Relaxed surfaces of V2O5 (Pnma)

Miller indices refer to the conventional cell with roughly a = 8.0 Å, b = 6.5 Å, c = 7.3 Å. A slab's termination, or an adsorbate's site, needn't be the most stable one. Unless it was free, the lattice is the bulk crystal's, which may come from another functional.

A (100) slab (20 O and 8 V atoms), relaxed in r2SCAN+U:
28
Lattice="6.4596 0 0 0 7.5146 0 0 0 23.3715" pbc="T T F"
O 4.835 7.166 7.06
O 0.035 1.445 8.231
O 3.193 1.458 8.23
V 4.839 0.657 8.261
O 4.857 4.703 8.819
V 1.611 1.805 8.981
O 1.599 3.563 9.298
O 4.842 7.217 9.711
V 4.848 5.455 10.186
O 1.614 1.117 10.404
O 0.193 5.581 10.647
O 3.026 5.592 10.621
V 1.617 4.634 10.68
O 4.829 3.852 11.352
O 1.632 3.665 12.033
O 6.266 1.942 12.746
V 4.841 2.884 12.709
O 3.431 1.922 12.765
O 4.837 6.405 12.989
V 1.614 2.058 13.202
O 1.611 0.295 13.68
O 4.85 3.956 14.089
V 4.84 5.714 14.41
O 1.61 2.812 14.567
V 1.612 6.86 15.133
O 3.258 6.057 15.163
O 6.416 6.068 15.162
O 1.615 0.354 16.332

A (100) slab with H added as an adsorbate (1 H, 20 O and 8 V atoms), relaxed in r2SCAN+U with the first 7 atoms held:
29
Lattice="6.4596 0 0 0 7.5146 0 0 0 23.3715" pbc="T T F"
O 4.845 7.21 5.899
O 0.037 1.509 7.048
O 3.193 1.508 7.048
V 4.845 0.714 7.089
O 4.842 4.809 7.609
V 1.615 1.867 7.793
O 1.616 3.625 8.075
O 4.872 7.297 8.555
V 4.83 5.52 8.994
O 1.598 1.208 9.235
O 2.987 5.693 9.417
V 1.631 4.667 9.484
O 0.163 5.547 9.564
O 4.716 3.854 10.073
O 1.788 3.653 10.828
O 3.424 1.689 11.527
V 4.706 3.007 11.493
H 3.71 0.741 11.556
O 6.16 2.202 11.669
O 4.458 6.711 11.847
V 1.53 2.158 12.029
O 1.413 0.371 12.517
O 4.508 4.129 12.803
V 4.526 5.871 13.216
O 1.681 2.907 13.39
O 6.113 6.159 13.941
V 1.325 6.958 13.967
O 3.013 6.181 14.054
O 1.285 0.46 15.157

A (100) slab with H added as an adsorbate (1 H, 20 O and 8 V atoms, net moment 1 μB), relaxed in r2SCAN+U with the first 7 atoms held:
29
Lattice="6.4596 0 0 0 7.5146 0 0 0 23.3715" pbc="T T F"
O 4.845 7.21 5.899
O 0.037 1.509 7.048
O 3.193 1.508 7.048
V 4.845 0.714 7.089
O 4.842 4.809 7.609
V 1.615 1.867 7.793
O 1.616 3.625 8.075
O 4.874 7.291 8.553
V 4.823 5.516 8.997
O 1.6 1.197 9.227
O 2.992 5.693 9.4
V 1.628 4.666 9.49
O 0.132 5.527 9.567
O 4.68 3.818 10.036
O 1.798 3.663 10.799
V 4.717 2.924 11.434
O 3.446 1.608 11.498
O 6.151 2.119 11.536
H 3.748 0.667 11.579
O 4.507 6.624 11.812
V 1.554 2.088 12.011
O 1.401 0.245 12.502
O 4.566 4.025 12.759
V 4.555 5.773 13.182
O 1.658 2.835 13.385
O 6.109 6.069 13.941
V 1.343 6.853 13.933
O 3.044 6.061 14.007
O 1.326 0.361 15.121
